Relaxed structures from a DFT study of interstitial W in GaN (P63mc)

They can include metastable forms and reference structures, such as a clean host or a free molecule. Learned potentials proposed many of the starting structures, and made any amorphous part.

A periodic cell (Ga150N150W, charge +4), relaxed in HSE06:
301
Lattice="15.9242 0 0 -7.9621 13.7908 0 0 0 15.534" pbc="T T T"
Ga 6.202 9.29 1.647
N 4.623 10.202 1.826
N 0.002 1.835 1.949
N 3.19 1.835 1.944
N 6.37 1.818 1.941
N 9.565 1.811 1.939
N 12.746 1.831 1.946
N 7.978 4.462 1.9
N -1.589 4.594 1.945
N 1.597 4.596 1.949
N 11.149 4.592 1.946
N -3.18 7.355 1.946
N 0.009 7.353 1.946
N -1.563 10.118 1.939
N 1.583 10.111 1.945
N -4.653 10.166 1.9
N -3.167 12.881 1.941
N 0.006 12.867 1.94
N 3.182 12.88 1.945
N 4.787 4.592 1.952
N 6.444 7.325 2.015
N 3.216 7.355 1.955
N 9.546 7.36 1.963
N 8.025 10.064 2.015
N 6.385 12.844 1.955
N -6.361 12.865 1.952
Ga 8.042 6.212 2.443
Ga 9.788 9.236 2.443
Ga 1.595 0.933 2.58
Ga 4.779 0.918 2.581
Ga 7.966 0.906 2.577
Ga 11.155 0.916 2.583
Ga 14.338 0.923 2.584
Ga 6.346 3.627 2.578
Ga 9.6 3.615 2.575
Ga 0.001 3.677 2.583
Ga 3.174 3.667 2.58
Ga 12.756 3.669 2.58
Ga -1.577 6.425 2.58
Ga 1.592 6.428 2.584
Ga 4.761 6.401 2.613
Ga 11.188 6.412 2.591
Ga -3.108 9.185 2.575
Ga 0.007 9.188 2.583
Ga 3.147 9.188 2.584
Ga -4.746 11.997 2.578
Ga -1.579 11.955 2.577
Ga 1.591 11.952 2.578
Ga 4.763 11.987 2.584
Ga 7.984 11.983 2.613
W 7.51 8.535 3.56
N 1.591 0.941 4.532
N 4.773 0.921 4.535
N 7.961 0.923 4.53
N 11.145 0.928 4.536
N 14.327 0.926 4.536
N -0.008 3.681 4.534
N 3.165 3.667 4.532
N 6.359 3.686 4.532
N 9.548 3.698 4.526
N 12.735 3.681 4.531
N -1.598 6.437 4.531
N 1.584 6.436 4.536
N 11.149 6.434 4.54
N 7.929 6.578 4.451
N -3.207 9.189 4.526
N -0.008 9.19 4.536
N 3.189 9.189 4.538
N 9.414 9.15 4.451
N -4.79 11.956 4.532
N -1.596 11.95 4.53
N 1.595 11.95 4.533
N 4.783 11.95 4.538
N 4.726 6.395 4.559
N 7.971 12.016 4.559
N 6.363 9.197 4.729
Ga 3.182 1.84 5.179
Ga 6.368 1.822 5.178
Ga 9.55 1.832 5.176
Ga 12.736 1.848 5.176
Ga -0.006 1.852 5.179
Ga 4.734 4.538 5.196
Ga 7.953 4.529 5.182
Ga -1.595 4.598 5.176
Ga 1.577 4.595 5.179
Ga 11.159 4.586 5.184
Ga -3.169 7.349 5.184
Ga 9.616 7.319 5.245
Ga -0.01 7.352 5.176
Ga 3.141 7.353 5.204
Ga -1.589 10.12 5.176
Ga 1.568 10.119 5.179
Ga -4.723 10.154 5.182
Ga -6.341 12.937 5.196
Ga -3.171 12.88 5.178
Ga -0.001 12.872 5.17
Ga 3.167 12.889 5.179
Ga 6.349 12.91 5.204
Ga 4.659 10.181 5.25
Ga 6.242 7.107 5.383
Ga 8.113 10.348 5.383
N -0.003 1.84 7.127
N 3.183 1.84 7.126
N 6.367 1.844 7.122
N 9.548 1.847 7.12
N 12.735 1.843 7.123
N -1.597 4.599 7.124
N 1.589 4.598 7.127
N 4.771 4.598 7.139
N 7.955 4.621 7.109
N 11.142 4.602 7.126
N -3.192 7.357 7.126
N -0.006 7.356 7.123
N 3.182 7.357 7.147
N -4.802 10.107 7.109
N -1.603 10.114 7.12
N 1.59 10.112 7.126
N -6.374 12.876 7.139
N -3.191 12.87 7.122
N -0.004 12.873 7.117
N 3.184 12.873 7.126
N 6.366 12.872 7.147
N 6.357 7.337 7.225
N 9.546 7.36 7.155
N 4.768 10.118 7.163
N 7.971 10.132 7.225
Ga 1.59 0.936 7.776
Ga 4.774 0.921 7.765
Ga 7.959 0.918 7.761
Ga 11.144 0.927 7.762
Ga 14.327 0.938 7.772
Ga -0.006 3.681 7.766
Ga 3.169 3.671 7.776
Ga 6.36 3.672 7.774
Ga 9.558 3.676 7.766
Ga 12.742 3.678 7.767
Ga -1.592 6.433 7.767
Ga 1.574 6.431 7.772
Ga 4.728 6.409 7.838
Ga 7.977 6.422 7.831
Ga 11.164 6.426 7.786
Ga -3.182 9.191 7.766
Ga -0.009 9.192 7.762
Ga 3.161 9.192 7.798
Ga 6.349 9.205 7.814
Ga 9.573 9.187 7.831
Ga -4.778 11.962 7.774
Ga -1.593 11.955 7.761
Ga 1.584 11.956 7.761
Ga 4.767 11.973 7.798
Ga 7.96 12.007 7.838
N 1.59 0.922 9.721
N 4.774 0.921 9.711
N 7.96 0.92 9.707
N 11.145 0.925 9.708
N 14.33 0.925 9.718
N -0.003 3.679 9.715
N 3.181 3.678 9.721
N 6.37 3.68 9.717
N 9.549 3.683 9.711
N 12.737 3.68 9.714
N -1.596 6.436 9.714
N 1.587 6.434 9.718
N 11.144 6.437 9.725
N -3.192 9.195 9.711
N -0.006 9.192 9.708
N 3.182 9.194 9.741
N -4.78 11.95 9.717
N -1.595 11.953 9.707
N 1.587 11.954 9.706
N 4.775 11.954 9.741
N 4.773 6.433 9.764
N 7.961 6.437 9.76
N 6.367 9.195 9.756
N 9.552 9.194 9.76
N 7.961 11.956 9.764
Ga 6.369 1.832 10.346
Ga 9.551 1.836 10.343
Ga -1.593 10.117 10.343
Ga 1.575 10.122 10.345
Ga -3.18 12.875 10.346
Ga -0.004 12.873 10.346
Ga 3.168 12.882 10.345
Ga -0.002 1.845 10.357
Ga 3.184 1.839 10.355
Ga 12.736 1.843 10.351
Ga -1.593 4.597 10.352
Ga 1.586 4.595 10.357
Ga 4.771 4.581 10.367
Ga 7.961 4.582 10.367
Ga 11.15 4.592 10.352
Ga 3.164 7.35 10.367
Ga 9.566 7.348 10.38
Ga -3.179 7.355 10.352
Ga -0.006 7.355 10.351
Ga 6.364 7.353 10.388
Ga -4.765 10.121 10.367
Ga 4.765 10.12 10.376
Ga 7.96 10.119 10.388
Ga -6.359 12.885 10.367
Ga 6.364 12.891 10.367
N 0.001 1.84 12.308
N 3.186 1.838 12.305
N 6.369 1.835 12.297
N 9.552 1.836 12.293
N 12.74 1.839 12.303
N -1.591 4.596 12.303
N 1.592 4.595 12.308
N 4.776 4.591 12.314
N 7.962 4.588 12.317
N 11.15 4.595 12.302
N 3.178 7.344 12.312
N -3.182 7.352 12.302
N 0 7.354 12.303
N 9.561 7.351 12.331
N -4.771 10.117 12.317
N -1.592 10.116 12.293
N 1.578 10.12 12.292
N -6.365 12.875 12.314
N -3.182 12.873 12.297
N -0.002 12.872 12.297
N 3.171 12.88 12.292
N 6.375 12.882 12.312
N 6.37 7.361 12.366
N 4.771 10.116 12.35
N 7.957 10.109 12.366
Ga 1.594 0.929 12.941
Ga 4.778 0.919 12.932
Ga 7.962 0.917 12.93
Ga 11.144 0.927 12.929
Ga 14.333 0.934 12.943
Ga -0.001 3.678 12.939
Ga 3.176 3.671 12.941
Ga 6.362 3.661 12.931
Ga 9.568 3.664 12.924
Ga 12.746 3.675 12.935
Ga -1.587 6.431 12.935
Ga 1.58 6.427 12.943
Ga 4.756 6.418 12.935
Ga 7.979 6.416 12.93
Ga 11.167 6.424 12.938
Ga -3.167 9.188 12.924
Ga -0.008 9.192 12.929
Ga 3.143 9.181 12.905
Ga 6.356 9.201 12.939
Ga 9.58 9.188 12.93
Ga -4.767 11.966 12.931
Ga -1.59 11.953 12.93
Ga 1.585 11.956 12.932
Ga 4.767 11.994 12.905
Ga 7.966 11.979 12.935
N 1.594 0.924 14.896
N 4.777 0.919 14.886
N 7.965 0.917 14.886
N 11.15 0.931 14.883
N 14.338 0.92 14.898
N 0.002 3.676 14.893
N 3.181 3.673 14.896
N 6.36 3.663 14.886
N 9.577 3.661 14.877
N 12.747 3.675 14.891
N -1.586 6.43 14.891
N 1.594 6.429 14.898
N 4.768 6.419 14.907
N 7.99 6.403 14.911
N 11.16 6.427 14.899
N -3.16 9.182 14.877
N -0.009 9.185 14.883
N 3.122 9.169 14.852
N 9.596 9.186 14.911
N -4.77 11.967 14.886
N -1.59 11.95 14.886
N 1.595 11.95 14.89
N 4.767 12.018 14.852
N 7.972 11.967 14.907
N 6.35 9.205 15.085
Ga 6.38 7.247 15.441
Ga 4.586 10.223 15.38
Ga 8.06 10.158 15.441
Ga 0.003 1.845 15.528
Ga 3.188 1.836 15.523
Ga 6.369 1.819 15.519
Ga 9.558 1.825 15.517
Ga 12.743 1.84 15.524
Ga 7.975 4.521 15.47
Ga -1.586 4.593 15.524
Ga 1.588 4.591 15.528
Ga 4.767 4.565 15.528
Ga 11.162 4.582 15.519
Ga -3.165 7.349 15.519
Ga 3.169 7.346 15.529
Ga 9.586 7.336 15.501
Ga 0 7.351 15.524
Ga -4.705 10.14 15.47
Ga -1.579 10.116 15.517
Ga 1.551 10.116 15.524
Ga -6.348 12.895 15.528
Ga -3.169 12.881 15.519
Ga -0.001 12.871 15.52
Ga 3.161 12.905 15.524
Ga 6.369 12.889 15.529

A periodic cell (Ga150N150W, charge +3, net moment 1 μB), relaxed in HSE06:
301
Lattice="15.9242 0 0 -7.9621 13.7908 0 0 0 15.534" pbc="T T T"
Ga 6.361 1.84 -0.001
Ga 9.548 1.847 0
Ga 12.735 1.851 0
Ga -1.605 4.595 0
Ga 1.565 4.567 0.011
Ga 4.765 4.57 0.003
Ga 7.975 4.576 0.003
Ga -3.196 7.357 0
Ga -0.053 7.353 0.023
Ga 9.579 7.355 0.003
Ga -4.782 10.121 -0.001
Ga -1.619 10.124 0.015
Ga 1.531 10.149 0.029
Ga 7.98 10.138 0.003
Ga -0.023 12.89 0.015
Ga 3.16 12.919 0.023
Ga 6.382 12.91 0.011
Ga 6.491 7.286 0.116
Ga 2.99 7.3 0.168
Ga 4.728 10.31 0.168
N -0.003 1.841 1.946
N 3.181 1.845 1.942
N 6.363 1.847 1.946
N 9.548 1.843 1.949
N 12.734 1.842 1.949
N -1.598 4.6 1.949
N 4.77 4.617 1.939
N 7.958 4.601 1.949
N 11.142 4.6 1.947
N -3.192 7.359 1.949
N 9.549 7.357 1.949
N -4.788 10.115 1.946
N 7.942 10.11 1.939
N -6.376 12.872 1.942
N -3.191 12.875 1.946
N 1.585 4.602 1.957
N -0.007 7.358 1.969
N 3.159 7.354 2.041
N 6.369 7.356 2.004
N -1.601 10.117 1.961
N 1.579 10.121 1.975
N 4.765 10.137 2.041
N -0.008 12.877 1.961
N 3.179 12.877 1.969
N 6.362 12.876 1.957
Ga 1.589 0.922 2.583
Ga 4.772 0.921 2.584
Ga 7.956 0.928 2.591
Ga 11.14 0.937 2.594
Ga 14.329 0.934 2.589
Ga -0.014 3.673 2.589
Ga 3.176 3.674 2.588
Ga 6.369 3.678 2.587
Ga 9.556 3.678 2.589
Ga 12.733 3.681 2.588
Ga -1.61 6.433 2.594
Ga 4.77 6.426 2.632
Ga 7.987 6.422 2.62
Ga 11.148 6.435 2.589
Ga -3.195 9.195 2.591
Ga -0.019 9.199 2.61
Ga 3.153 9.213 2.646
Ga 6.374 9.205 2.632
Ga 9.554 9.194 2.587
Ga -4.781 11.956 2.584
Ga -1.603 11.958 2.595
Ga 1.579 11.966 2.61
Ga 7.961 11.962 2.588
Ga 1.548 6.416 2.651
Ga 4.773 12.001 2.651
N 1.591 0.921 4.531
N 4.776 0.919 4.532
N 7.961 0.921 4.539
N 11.144 0.926 4.541
N 14.329 0.925 4.536
N -0.006 3.677 4.536
N 3.184 3.677 4.533
N 6.368 3.679 4.533
N 9.554 3.679 4.536
N 12.736 3.68 4.537
N -1.599 6.435 4.541
N 11.145 6.436 4.536
N -3.187 9.194 4.539
N 9.552 9.195 4.533
N -4.778 11.954 4.532
N -1.595 11.954 4.543
N 7.962 11.953 4.533
N 1.584 6.434 4.584
N 4.771 6.437 4.569
N 7.966 6.434 4.552
N 0 9.198 4.561
N 3.18 9.197 4.589
N 6.366 9.199 4.569
N 1.589 11.951 4.561
N 4.775 11.961 4.584
Ga 0 1.839 5.17
Ga 3.184 1.833 5.168
Ga 6.367 1.835 5.169
Ga 9.551 1.843 5.176
Ga 12.738 1.845 5.175
Ga -1.598 4.596 5.175
Ga 1.586 4.578 5.177
Ga 4.776 4.581 5.176
Ga 7.965 4.589 5.176
Ga 11.146 4.598 5.174
Ga -3.19 7.356 5.176
Ga -0.022 7.358 5.186
Ga 3.178 7.353 5.203
Ga 6.379 7.35 5.182
Ga 9.563 7.357 5.176
Ga -4.775 10.118 5.169
Ga -1.602 10.119 5.179
Ga 1.581 10.12 5.204
Ga 4.776 10.121 5.203
Ga 7.976 10.123 5.176
Ga -6.364 12.875 5.168
Ga -3.188 12.873 5.173
Ga -0.01 12.878 5.179
Ga 3.172 12.889 5.186
Ga 6.383 12.887 5.177
N 0.003 1.837 7.12
N 3.187 1.832 7.119
N 6.372 1.83 7.12
N 9.554 1.839 7.127
N 12.74 1.84 7.127
N -1.593 4.596 7.127
N 1.591 4.581 7.12
N 4.779 4.579 7.124
N 7.966 4.591 7.124
N 11.148 4.597 7.126
N 6.382 7.348 7.128
N -3.185 7.356 7.127
N -0.013 7.357 7.131
N 9.562 7.355 7.124
N -4.768 10.116 7.12
N -1.59 10.115 7.132
N 7.979 10.121 7.124
N -6.362 12.873 7.119
N -3.181 12.87 7.125
N 0 12.869 7.132
N 3.177 12.882 7.131
N 6.383 12.881 7.12
N 3.186 7.355 7.184
N 1.602 10.108 7.185
N 4.778 10.113 7.184
Ga 3.18 3.662 7.75
Ga 6.382 3.661 7.748
Ga 1.557 6.409 7.732
Ga 4.804 6.408 7.735
Ga 6.408 9.185 7.735
Ga 9.576 9.192 7.748
Ga 4.783 11.996 7.732
Ga 7.974 11.964 7.75
Ga 1.594 0.918 7.754
Ga 4.779 0.915 7.756
Ga 7.964 0.919 7.759
Ga 11.147 0.933 7.765
Ga 14.335 0.931 7.757
Ga -0.008 3.669 7.757
Ga 9.56 3.675 7.76
Ga 12.738 3.678 7.76
Ga -1.604 6.429 7.765
Ga 7.983 6.424 7.751
Ga 11.152 6.432 7.76
Ga -3.184 9.193 7.759
Ga -0.019 9.186 7.765
Ga 3.188 9.192 7.752
Ga -4.772 11.953 7.756
Ga -1.594 11.953 7.765
Ga 1.59 11.973 7.765
N 1.594 0.919 9.708
N 4.782 0.915 9.712
N 7.97 0.914 9.713
N 11.148 0.925 9.719
N 14.335 0.933 9.71
N -0.01 3.668 9.71
N 3.178 3.664 9.704
N 6.392 3.655 9.701
N 9.561 3.675 9.714
N 12.739 3.678 9.713
N -1.596 6.432 9.719
N 1.546 6.396 9.675
N 4.814 6.392 9.69
N 7.981 6.425 9.706
N 11.153 6.432 9.714
N -3.176 9.19 9.713
N -0.009 9.183 9.723
N 6.426 9.185 9.69
N 9.586 9.186 9.701
N -1.585 11.948 9.721
N -4.77 11.951 9.712
N 1.598 11.965 9.723
N 4.788 12.012 9.675
N 7.97 11.965 9.704
N 3.214 9.177 10.018
Ga 3.169 7.208 10.214
Ga 4.898 10.201 10.214
Ga 0.004 1.837 10.345
Ga 3.187 1.822 10.342
Ga 6.378 1.821 10.344
Ga 9.556 1.841 10.349
Ga 12.742 1.846 10.347
Ga 4.793 4.531 10.299
Ga -1.597 4.592 10.347
Ga 1.577 4.563 10.338
Ga 7.974 4.585 10.341
Ga 11.151 4.595 10.347
Ga 6.397 7.339 10.299
Ga -3.186 7.353 10.349
Ga 9.571 7.351 10.341
Ga -4.757 10.116 10.344
Ga 8.027 10.133 10.299
Ga 1.514 10.159 10.323
Ga -6.354 12.878 10.342
Ga -3.181 12.869 10.348
Ga 6.392 12.902 10.338
Ga -0.015 7.342 10.351
Ga -1.605 10.115 10.356
Ga -0.007 12.882 10.356
Ga 3.189 12.891 10.351
N 3.168 7.18 12.168
N 4.921 10.216 12.168
N 0.005 1.836 12.299
N 3.187 1.822 12.298
N 6.379 1.816 12.3
N 9.555 1.836 12.304
N 12.741 1.84 12.303
N 4.792 4.494 12.264
N -1.593 4.595 12.303
N 1.585 4.57 12.298
N 7.963 4.592 12.3
N 11.147 4.597 12.301
N 6.381 7.349 12.278
N -3.183 7.357 12.304
N 0.005 7.353 12.311
N 9.56 7.357 12.3
N -4.752 10.117 12.3
N -1.586 10.111 12.311
N 1.557 10.134 12.349
N 8.058 10.152 12.264
N -6.354 12.878 12.298
N -3.176 12.867 12.303
N 0.005 12.867 12.311
N 3.189 12.869 12.311
N 6.389 12.892 12.298
W 3.25 9.157 12.386
Ga 4.808 6.281 12.783
Ga 6.52 9.245 12.783
Ga 1.595 0.918 12.936
Ga 4.78 0.909 12.937
Ga 7.968 0.917 12.945
Ga 11.149 0.937 12.941
Ga 14.338 0.941 12.939
Ga 3.167 3.64 12.931
Ga 6.401 3.634 12.935
Ga -0.016 3.662 12.939
Ga 9.564 3.674 12.936
Ga 12.737 3.679 12.939
Ga -1.607 6.426 12.941
Ga 1.543 6.377 12.946
Ga 7.99 6.42 12.929
Ga 11.155 6.43 12.936
Ga -3.18 9.191 12.945
Ga 9.608 9.189 12.935
Ga -4.767 11.955 12.937
Ga -1.592 11.952 12.948
Ga 4.804 12.024 12.946
Ga 7.986 11.986 12.931
Ga -0.047 9.172 12.985
Ga 1.588 12.004 12.985
Ga 4.659 8.343 14.167
N 1.588 0.922 14.889
N 4.773 0.925 14.889
N 7.955 0.929 14.896
N 11.14 0.936 14.893
N 14.328 0.932 14.891
N -0.013 3.674 14.891
N 3.178 3.693 14.886
N 6.36 3.698 14.888
N 9.554 3.679 14.888
N 12.734 3.681 14.89
N -1.61 6.434 14.893
N 1.54 6.416 14.896
N 7.985 6.423 14.888
N 11.146 6.436 14.888
N 4.751 6.518 14.876
N -3.197 9.195 14.896
N -0.019 9.192 14.92
N 6.286 9.176 14.876
N 9.532 9.192 14.888
N -4.784 11.953 14.889
N -1.597 11.955 14.899
N 1.585 11.97 14.92
N 4.768 12.008 14.896
N 7.945 11.951 14.886
N 3.144 9.218 14.975
Ga -0.003 1.841 15.532
Ga 3.182 1.834 15.529
Ga 11.146 4.598 15.532
Ga -6.367 12.877 15.529
Ga -3.192 12.876 15.531

A periodic cell (Ga150N150W, charge +2, net moment 2 μB), relaxed in HSE06:
301
Lattice="15.9242 0 0 -7.9621 13.7908 0 0 0 15.534" pbc="T T T"
Ga 9.546 1.846 -0.001
Ga 4.753 4.562 0.003
Ga 7.954 4.579 0.017
Ga 11.14 4.601 -0.001
Ga -3.195 7.358 -0.001
Ga 9.566 7.371 0.017
Ga 7.98 10.151 0.003
Ga 5.167 8.049 1.316
N 0.001 1.838 1.95
N 3.187 1.824 1.948
N 12.739 1.837 1.947
N -1.591 4.598 1.947
N 1.606 4.599 1.947
N 0.022 7.356 1.946
N 3.302 7.362 1.936
N 4.829 10.007 1.936
N -1.589 10.112 1.947
N 1.592 10.113 1.947
N -6.357 12.876 1.948
N -3.179 12.867 1.949
N 0.003 12.868 1.947
N 3.195 12.851 1.946
N 6.375 12.858 1.947
N 6.374 1.832 1.95
N 9.555 1.837 1.951
N 4.776 4.563 1.967
N 7.952 4.613 1.961
N 11.143 4.599 1.951
N -3.184 7.354 1.951
N 9.535 7.355 1.961
N -4.77 10.112 1.95
N 7.99 10.13 1.967
Ga 1.593 0.919 2.589
Ga 4.781 0.909 2.59
Ga 7.966 0.913 2.588
Ga 11.15 0.92 2.586
Ga 14.33 0.924 2.587
Ga 3.17 3.636 2.601
Ga 6.386 3.649 2.61
Ga -0.005 3.676 2.587
Ga 9.558 3.676 2.595
Ga 12.738 3.678 2.586
Ga -1.592 6.432 2.586
Ga 1.587 6.42 2.59
Ga 11.15 6.433 2.595
N 6.32 7.383 2.64
Ga -3.178 9.193 2.588
Ga -0.011 9.194 2.591
Ga 9.587 9.193 2.61
Ga -4.767 11.953 2.59
Ga -1.59 11.95 2.589
Ga 1.586 11.961 2.591
Ga 4.788 11.964 2.59
Ga 7.99 11.985 2.601
Ga 7.979 6.425 2.666
Ga 3.121 9.23 2.667
Ga 4.744 6.216 2.891
Ga 6.543 9.332 2.891
N 1.591 0.92 4.537
N 4.78 0.915 4.54
N 7.967 0.914 4.537
N 11.15 0.916 4.534
N 14.332 0.917 4.535
N 0.002 3.678 4.535
N 9.558 3.669 4.542
N 12.741 3.676 4.535
N -1.588 6.434 4.534
N 1.598 6.44 4.531
N 11.156 6.436 4.542
N -3.178 9.192 4.537
N 0.004 9.193 4.537
N -1.588 11.949 4.538
N 1.595 11.949 4.537
N 4.776 11.944 4.531
N -4.772 11.952 4.54
N 3.182 3.662 4.551
N 6.369 3.673 4.561
N 8.007 6.409 4.62
N 3.189 9.191 4.582
N 9.558 9.196 4.561
N 7.974 11.961 4.551
N 4.722 6.373 4.753
N 6.396 9.273 4.753
Ga 0 1.838 5.176
Ga 3.183 1.82 5.183
Ga 6.375 1.822 5.182
Ga 9.558 1.832 5.176
Ga 12.74 1.84 5.174
Ga -1.593 4.595 5.174
Ga 1.59 4.589 5.18
Ga 7.976 4.577 5.213
Ga 11.15 4.595 5.176
Ga 6.387 7.345 5.175
Ga -3.178 7.355 5.176
Ga -0.007 7.355 5.175
Ga 9.578 7.353 5.213
Ga -4.76 10.116 5.182
Ga -1.592 10.114 5.178
Ga 1.574 10.123 5.197
Ga -6.355 12.882 5.183
Ga -3.179 12.868 5.179
Ga -0.001 12.87 5.178
Ga 3.181 12.877 5.175
Ga 6.375 12.876 5.18
Ga 4.768 4.518 5.281
Ga 3.147 7.355 5.257
Ga 4.758 10.145 5.257
Ga 8.025 10.16 5.281
N 0 1.838 7.126
N 3.185 1.83 7.13
N 6.372 1.825 7.129
N 9.555 1.834 7.126
N 12.739 1.839 7.124
N -1.593 4.596 7.124
N 1.589 4.595 7.126
N 11.15 4.595 7.126
N -3.181 7.356 7.126
N -0.003 7.354 7.123
N -4.765 10.117 7.129
N -1.591 10.113 7.127
N 1.583 10.119 7.136
N -6.362 12.876 7.13
N -3.182 12.869 7.129
N 0 12.869 7.127
N 3.183 12.874 7.123
N 6.37 12.875 7.126
N 4.776 4.566 7.201
N 7.965 4.584 7.156
N 3.167 7.36 7.184
N 6.372 7.353 7.153
N 9.567 7.358 7.156
N 4.764 10.125 7.184
N 7.988 10.129 7.201
Ga 1.591 0.92 7.768
Ga 4.778 0.913 7.769
Ga 7.966 0.914 7.766
Ga 11.148 0.923 7.762
Ga 14.33 0.926 7.763
Ga -0.007 3.675 7.763
Ga 3.164 3.657 7.78
Ga 6.384 3.65 7.782
Ga 9.567 3.669 7.767
Ga 12.74 3.677 7.763
Ga -1.596 6.433 7.762
Ga 1.571 6.425 7.776
Ga 4.779 6.43 7.769
Ga 7.969 6.431 7.765
Ga 11.16 6.429 7.767
Ga -3.178 9.193 7.766
Ga -0.008 9.192 7.766
Ga 3.164 9.205 7.784
Ga 6.375 9.195 7.769
Ga 9.585 9.195 7.782
Ga -4.772 11.954 7.769
Ga -1.591 11.951 7.766
Ga 1.59 11.959 7.766
Ga 4.775 11.976 7.776
Ga 7.969 11.98 7.78
N 1.589 0.921 9.718
N 4.776 0.917 9.721
N 7.963 0.917 9.719
N 11.146 0.925 9.714
N 14.329 0.926 9.715
N -0.007 3.676 9.715
N 3.164 3.663 9.719
N 6.378 3.658 9.72
N 9.565 3.671 9.716
N 12.739 3.678 9.716
N -1.598 6.433 9.714
N 1.57 6.425 9.719
N 4.77 6.43 9.735
N 7.972 6.43 9.728
N 11.157 6.429 9.716
N -3.183 9.193 9.719
N -0.007 9.193 9.716
N 3.166 9.205 9.72
N 6.37 9.202 9.735
N 9.576 9.196 9.72
N -4.777 11.954 9.721
N -1.593 11.952 9.718
N 1.589 11.958 9.716
N 4.775 11.977 9.719
N 7.964 11.977 9.719
Ga 4.772 4.56 10.304
Ga 7.969 4.574 10.327
Ga -0.017 7.357 10.349
Ga 3.153 7.362 10.307
Ga 6.376 7.351 10.312
Ga 9.577 7.36 10.327
Ga 1.573 10.124 10.35
Ga 4.755 10.137 10.307
Ga 7.991 10.136 10.304
Ga 3.175 12.885 10.349
Ga -0.003 1.84 10.351
Ga 3.181 1.828 10.357
Ga 6.37 1.824 10.359
Ga 9.554 1.836 10.352
Ga 12.737 1.842 10.35
Ga -1.597 4.596 10.35
Ga 1.58 4.587 10.352
Ga 11.151 4.594 10.354
Ga -3.183 7.356 10.352
Ga -4.764 10.12 10.359
Ga -1.596 10.116 10.353
Ga -6.363 12.88 10.357
Ga -3.184 12.87 10.354
Ga -0.004 12.873 10.353
Ga 6.372 12.886 10.352
N 4.768 4.538 12.248
N 8.008 10.15 12.248
N -0.003 1.84 12.305
N 3.181 1.828 12.309
N 6.368 1.831 12.312
N 9.55 1.838 12.307
N 12.735 1.842 12.306
N -1.597 4.598 12.306
N 1.586 4.59 12.306
N 7.963 4.565 12.281
N 11.142 4.6 12.31
N -3.187 7.359 12.307
N -0.022 7.361 12.301
N 3.133 7.37 12.258
N 6.372 7.354 12.325
N 9.582 7.37 12.281
N -4.772 10.118 12.312
N -1.597 10.116 12.307
N 1.574 10.123 12.303
N 4.738 10.151 12.258
N -6.363 12.879 12.309
N -3.185 12.871 12.307
N -0.006 12.874 12.307
N 3.169 12.887 12.301
N 6.373 12.88 12.306
Ga 4.685 6.37 12.745
Ga 6.38 9.306 12.745
Ga 8.039 6.391 12.818
Ga 1.588 0.922 12.942
Ga 4.775 0.914 12.943
Ga 7.96 0.917 12.942
Ga 11.142 0.931 12.939
Ga 14.329 0.93 12.94
Ga -0.011 3.674 12.94
Ga 3.172 3.658 12.934
Ga 6.365 3.665 12.93
Ga 9.56 3.666 12.941
Ga 12.736 3.679 12.941
Ga -1.605 6.434 12.939
Ga 1.552 6.427 12.908
Ga 11.159 6.436 12.941
Ga -3.184 9.196 12.942
Ga -0.013 9.197 12.937
Ga 3.165 9.205 12.892
Ga 9.562 9.204 12.93
Ga -4.774 11.956 12.943
Ga -1.596 11.953 12.94
Ga 1.583 11.961 12.937
Ga 4.765 11.991 12.908
Ga 7.973 11.972 12.934
N 4.625 6.337 14.698
N 6.378 9.374 14.698
N 7.99 6.419 14.819
N 1.586 0.922 14.895
N 4.776 0.919 14.897
N 7.959 0.923 14.897
N 11.137 0.937 14.895
N 14.327 0.93 14.895
N -0.012 3.675 14.895
N 3.172 3.663 14.895
N 6.358 3.688 14.896
N 9.541 3.687 14.898
N 12.729 3.683 14.895
N -1.613 6.435 14.895
N 1.53 6.417 14.873
N 11.131 6.442 14.898
W 6.291 7.4 14.851
N -3.19 9.194 14.897
N -0.006 9.194 14.895
N 3.176 9.198 14.867
N 9.539 9.198 14.896
N -4.778 11.953 14.897
N -1.594 11.952 14.894
N 1.589 11.956 14.895
N 4.762 12.015 14.873
N 7.968 11.97 14.895
Ga 3.088 7.329 15.424
Ga 4.751 10.209 15.424
Ga -0.004 1.841 15.531
Ga 3.18 1.824 15.53
Ga 6.366 1.833 15.53
Ga 12.734 1.848 15.529
Ga -1.603 4.597 15.529
Ga 1.577 4.577 15.524
Ga -0.038 7.36 15.526
Ga -4.775 10.119 15.53
Ga -1.6 10.118 15.529
Ga 1.575 10.123 15.52
Ga -6.36 12.882 15.53
Ga -3.183 12.87 15.531
Ga -0.008 12.875 15.529
Ga 3.161 12.902 15.526
Ga 6.379 12.894 15.524
